Relaxed structures: Pnma BeAl2O4(101) on Cm ScAl3N4(010) [wurtzite (11-20)]

1 cell of BeAl2O4(101) on 1 of ScAl3N4(010), with [010] along [001]; the film is strained by +2.4% and −2.4% in the plane and +0.2% along its normal. The learned potential PET-MAD placed the film on the substrate, for up to three pairs of terminations. DFT then relaxed up to 6 Å on each side of the interface, with the rest of the substrate held and the rest of the film rigid, and the same atoms of each slab alone.

The interface (76 Al, 20 Be, 48 N, 80 O and 12 Sc atoms), relaxed in r2SCAN+rVV10:
236
Lattice="5.592 0 0 0.0003 10.1111 0 0 0 53.76" pbc="T T F"
Sc 2.716 4.989 7.44
N 4.553 9.406 7.521
N 4.642 4.471 7.724
N 2.858 1.934 7.806
N 2.779 6.927 7.801
Al 3.014 0.13 7.89
Al 4.407 7.66 7.925
Al 4.484 2.709 8.018
N 1.727 4.414 9.135
Sc 0.026 10.06 9.116
Al 5.574 5.096 9.213
N 0.006 2.033 9.312
Al 1.829 2.548 9.261
N 0.002 7.06 9.269
Al 1.869 7.601 9.257
N 2.005 9.515 9.254
Sc 2.772 5.04 10.792
N 4.581 9.48 10.793
Al 2.841 0.035 10.861
N 2.82 2.008 10.865
Al 4.686 2.615 10.902
N 4.776 4.523 10.858
N 2.784 7.117 10.88
Al 4.636 7.603 10.886
N 0.002 2.079 12.446
Al 1.863 2.544 12.446
N 1.758 4.414 12.446
Al 0.037 5.108 12.446
N 0.039 7.068 12.446
Al 1.907 7.681 12.446
N 1.998 9.583 12.446
Sc 0.002 10.11 12.446
Al 2.833 0.052 14.047
N 2.835 2.012 14.047
Al 4.702 2.625 14.047
N 4.794 4.527 14.047
Sc 2.797 5.054 14.047
N 2.798 7.134 14.047
Al 4.659 7.6 14.047
N 4.554 9.47 14.047
N 0.002 2.079 15.648
Al 1.863 2.544 15.648
N 1.758 4.414 15.648
Al 0.037 5.108 15.648
N 0.039 7.068 15.648
Al 1.907 7.681 15.648
N 1.998 9.583 15.648
Sc 0.002 10.11 15.648
Al 2.833 0.052 17.249
N 2.835 2.012 17.249
Al 4.702 2.625 17.249
N 4.794 4.527 17.249
Sc 2.797 5.054 17.249
N 2.798 7.134 17.249
Al 4.659 7.6 17.249
N 4.554 9.47 17.249
N 0.002 2.079 18.849
Al 1.863 2.544 18.849
N 1.758 4.414 18.849
Al 0.037 5.108 18.849
N 0.039 7.068 18.849
Al 1.907 7.681 18.849
N 1.998 9.583 18.849
Sc 0.002 10.11 18.849
Al 4.672 2.611 20.418
N 4.766 4.512 20.442
N 2.836 7.095 20.373
Al 4.67 7.605 20.4
Al 2.834 0.056 20.465
N 2.795 2.025 20.476
Sc 2.765 5.018 20.524
N 4.573 9.49 20.495
N 0.111 7.053 21.9
Al 1.969 7.633 21.945
N 5.524 2.042 21.998
Al 5.583 5.1 22.041
Al 1.776 2.539 22.075
N 2.012 9.543 22.068
Sc 0.01 10.086 22.141
N 1.722 4.411 22.202
N 3.04 7.023 23.386
Al 4.542 2.563 23.533
Al 4.814 7.586 23.488
N 4.635 4.459 23.631
Al 2.833 0.002 23.686
N 2.703 1.921 23.678
N 4.596 9.438 23.823
Sc 2.668 4.997 23.933
N 0.437 6.957 24.714
Al 2.174 7.629 24.843
N 5.386 1.879 24.989
Al 0.023 5.151 25.04
Al 1.57 2.281 25.208
N 2.02 9.419 25.261
N 1.507 4.089 25.476
Sc 5.34 10.046 25.614
O 2.438 6.526 26.301
Be 0.821 6.891 26.311
Be 4.793 2.424 26.393
O 5.441 5.734 26.791
O 1.449 1.23 26.944
O 4.071 1.247 27.094
Al 2.191 9.488 27.11
Al 1.212 4.399 27.32
O 1.02 8.013 27.523
O 5.401 3.266 27.621
O 3.864 8.142 27.78
O 2.655 3.573 28.01
Al 2.56 6.896 28.177
Al 2.635 1.789 28.286
Al 5.293 6.865 28.312
Al 5.386 1.64 28.454
O 1.218 5.711 28.743
O 2.557 10.057 28.782
O 5.452 10.043 28.866
O 3.923 5.801 28.994
Al 3.84 4.012 29.395
Al 4.024 9.086 29.436
O 3.988 2.148 29.546
O 1.22 1.85 29.598
Be 1.189 0.154 29.668
O 2.623 7.686 29.974
O 5.234 7.663 29.997
Be 1.159 5.054 30.188
Be 3.9 6.772 30.391
O 2.445 4.128 30.639
O 5.434 4.137 30.555
Be 3.95 1.496 30.969
O 1.166 9.685 31.116
O 3.946 9.939 31.058
Al 1.158 2.713 31.23
Al 1.163 7.8 31.183
O 1.152 6.023 31.554
O 3.948 6.133 31.822
O 2.646 1.762 31.93
O 5.25 1.762 31.931
Al 2.55 4.988 32.311
Al 5.345 4.986 32.311
Al 2.55 10.045 32.311
Al 5.347 10.043 32.311
O 2.455 8.216 32.691
O 5.443 8.215 32.691
O 1.152 3.844 32.801
O 3.948 3.954 33.068
Al 3.948 2.172 33.444
Al 3.949 7.265 33.378
O 3.948 0.281 33.523
O 1.152 0.029 33.608
Be 1.153 8.488 33.671
O 2.641 5.865 33.992
O 5.255 5.865 33.992
Be 1.152 3.179 34.209
Be 3.948 4.965 34.419
O 2.459 2.277 34.634
O 5.437 2.276 34.634
O 3.949 8.116 35.018
Be 3.949 9.767 34.954
O 1.152 7.862 35.102
Al 1.152 0.878 35.249
Al 1.152 5.969 35.182
O 1.152 4.188 35.558
O 3.948 4.299 35.826
O 2.647 10.039 35.934
O 5.25 10.038 35.935
Al 2.55 3.154 36.315
Al 5.345 3.152 36.315
Al 2.549 8.21 36.315
Al 5.347 8.209 36.315
O 2.455 6.381 36.695
O 5.443 6.38 36.694
O 1.152 2.01 36.806
O 3.948 2.119 37.072
Al 3.948 0.338 37.448
Al 3.949 5.43 37.382
O 3.948 8.557 37.527
O 1.152 8.306 37.612
Be 1.153 6.653 37.675
O 2.641 4.031 37.996
O 5.255 4.03 37.996
Be 1.152 1.345 38.213
Be 3.948 3.131 38.422
O 2.459 0.443 38.638
O 5.437 0.442 38.638
O 3.949 6.281 39.022
Be 3.949 7.932 38.958
O 1.152 6.028 39.106
Al 1.152 4.135 39.186
Al 1.152 9.155 39.253
O 1.152 2.354 39.562
O 3.948 2.465 39.83
O 2.647 8.204 39.938
O 5.25 8.204 39.939
Al 2.55 1.319 40.319
Al 5.345 1.318 40.319
Al 2.549 6.376 40.319
Al 5.347 6.375 40.319
O 2.455 4.547 40.699
O 5.443 4.546 40.698
O 1.152 0.175 40.809
O 3.948 0.285 41.076
Al 3.949 3.592 41.398
O 3.948 6.715 41.507
Al 3.948 8.62 41.47
O 1.151 6.477 41.614
Be 1.152 4.82 41.697
O 2.652 2.19 42.007
O 5.242 2.19 42.007
Be 1.152 9.645 42.242
Be 3.947 1.242 42.402
O 2.467 8.74 42.647
O 5.429 8.74 42.648
Be 3.949 6.003 42.862
Al 1.151 2.316 43.121
O 1.152 4.167 43.133
O 3.948 4.412 43.055
Al 1.152 7.393 43.251
O 1.151 0.568 43.573
O 3.947 0.538 43.789
O 2.641 6.39 43.855
O 5.253 6.39 43.856
Al 2.553 4.577 44.44
Al 5.344 4.577 44.441
Al 2.474 9.602 44.42
Al 5.421 9.601 44.42
O 2.511 2.733 44.821
O 5.385 2.733 44.821
O 1.152 8.44 44.795
Al 3.947 6.78 45.045
Al 3.948 1.653 45.248
O 3.947 8.482 45.326
Be 1.152 3.084 45.583
O 1.151 4.626 45.615
O 3.947 5.103 45.572
O 2.724 0.446 46.011
O 5.171 0.446 46.01
Be 3.948 9.725 46.331

The strained slab of Pnma BeAl2O4(101) alone (40 Al, 20 Be and 80 O atoms), relaxed in r2SCAN+rVV10:
140
Lattice="5.592 0 0 0.0003 10.1111 0 0 0 33.6" pbc="T T F"
Be 1.157 6.704 6.777
O 2.378 5.871 7.102
O 5.527 5.871 7.102
O 1.157 1.215 7.537
O 3.953 1.694 7.497
Be 3.953 3.233 7.525
O 1.157 7.946 7.789
Al 1.157 4.662 7.863
Al 1.157 9.648 8.057
O 2.596 3.584 8.292
O 5.309 3.584 8.292
O 3.953 7.981 8.315
Al 2.551 1.738 8.67
Al 5.354 1.738 8.67
Al 2.63 6.821 8.689
Al 5.276 6.821 8.689
O 1.157 5.774 9.326
O 2.465 10.035 9.25
O 5.441 10.035 9.251
O 3.953 5.744 9.537
Al 3.953 9.031 9.858
O 3.953 2.146 9.981
Al 3.953 3.997 9.989
O 1.157 1.901 10.054
Be 1.157 0.308 10.246
O 2.637 7.683 10.463
O 5.269 7.683 10.463
Be 1.157 5.072 10.712
Be 3.953 6.778 10.872
O 2.453 4.123 11.107
O 5.452 4.123 11.106
Be 3.953 1.494 11.415
O 3.953 9.946 11.497
Al 1.157 7.803 11.646
O 1.157 9.71 11.603
Al 1.157 2.721 11.717
O 1.157 6.028 12.039
O 3.953 6.139 12.307
O 2.651 1.767 12.415
O 5.255 1.767 12.416
Al 2.555 4.994 12.796
Al 5.35 4.992 12.796
Al 5.352 10.049 12.796
Al 2.554 10.05 12.796
O 2.46 8.221 13.176
O 5.448 8.22 13.175
O 1.157 3.85 13.287
O 3.953 3.959 13.553
Al 3.953 2.177 13.929
Al 3.953 7.27 13.863
O 3.953 0.286 14.008
O 1.156 0.035 14.093
Be 1.158 8.493 14.156
O 2.646 5.87 14.477
O 5.26 5.87 14.477
Be 1.157 3.185 14.694
Be 3.953 4.971 14.903
O 2.464 2.283 15.119
O 5.442 2.282 15.119
Be 3.954 9.772 15.439
O 3.954 8.121 15.503
O 1.157 7.868 15.587
Al 1.157 0.884 15.734
Al 1.157 5.975 15.667
O 1.157 4.194 16.043
O 3.953 4.305 16.311
O 2.651 10.044 16.419
O 5.255 10.044 16.42
Al 2.555 3.159 16.8
Al 5.35 3.158 16.8
Al 2.554 8.216 16.8
Al 5.352 8.214 16.8
O 2.46 6.387 17.18
O 5.448 6.386 17.179
O 1.157 2.015 17.29
O 3.953 2.125 17.557
Al 3.953 0.343 17.933
Al 3.953 5.436 17.867
O 3.953 8.563 18.012
O 1.157 8.311 18.097
Be 1.158 6.659 18.16
O 2.646 4.036 18.481
O 5.26 4.036 18.481
Be 1.157 1.351 18.698
Be 3.953 3.136 18.907
O 2.464 0.449 19.123
O 5.442 0.447 19.123
Be 3.953 7.938 19.443
O 3.954 6.287 19.507
O 1.157 6.033 19.591
Al 1.157 4.141 19.671
Al 1.157 9.161 19.738
O 1.157 2.359 20.047
O 3.953 2.47 20.315
O 2.651 8.21 20.423
O 5.255 8.21 20.424
Al 2.555 1.325 20.804
Al 5.35 1.323 20.804
Al 2.554 6.381 20.804
Al 5.352 6.38 20.804
O 2.46 4.552 21.184
O 5.448 4.551 21.183
O 1.157 0.181 21.294
O 3.953 0.29 21.561
Al 3.953 3.597 21.883
O 3.953 6.721 21.992
Al 3.953 8.626 21.955
O 1.156 6.483 22.099
Be 1.157 4.825 22.182
O 2.657 2.196 22.492
O 5.247 2.196 22.492
Be 1.157 9.651 22.726
Be 3.952 1.248 22.887
O 2.472 8.746 23.132
O 5.434 8.745 23.133
Be 3.954 6.008 23.347
O 3.953 4.418 23.54
Al 1.156 2.322 23.606
O 1.157 4.172 23.618
Al 1.157 7.398 23.736
O 1.155 0.573 24.058
O 3.952 0.543 24.274
O 2.646 6.395 24.34
O 5.258 6.396 24.341
Al 2.558 4.582 24.925
Al 5.348 4.582 24.926
Al 2.479 9.607 24.905
Al 5.426 9.606 24.905
O 2.516 2.739 25.306
O 5.39 2.739 25.306
O 1.157 8.446 25.28
Al 3.952 6.786 25.53
Al 3.953 1.659 25.733
O 3.952 8.488 25.811
Be 1.157 3.089 26.067
O 1.156 4.631 26.1
O 3.952 5.109 26.057
O 2.729 0.451 26.496
O 5.176 0.452 26.495
Be 3.953 9.73 26.816
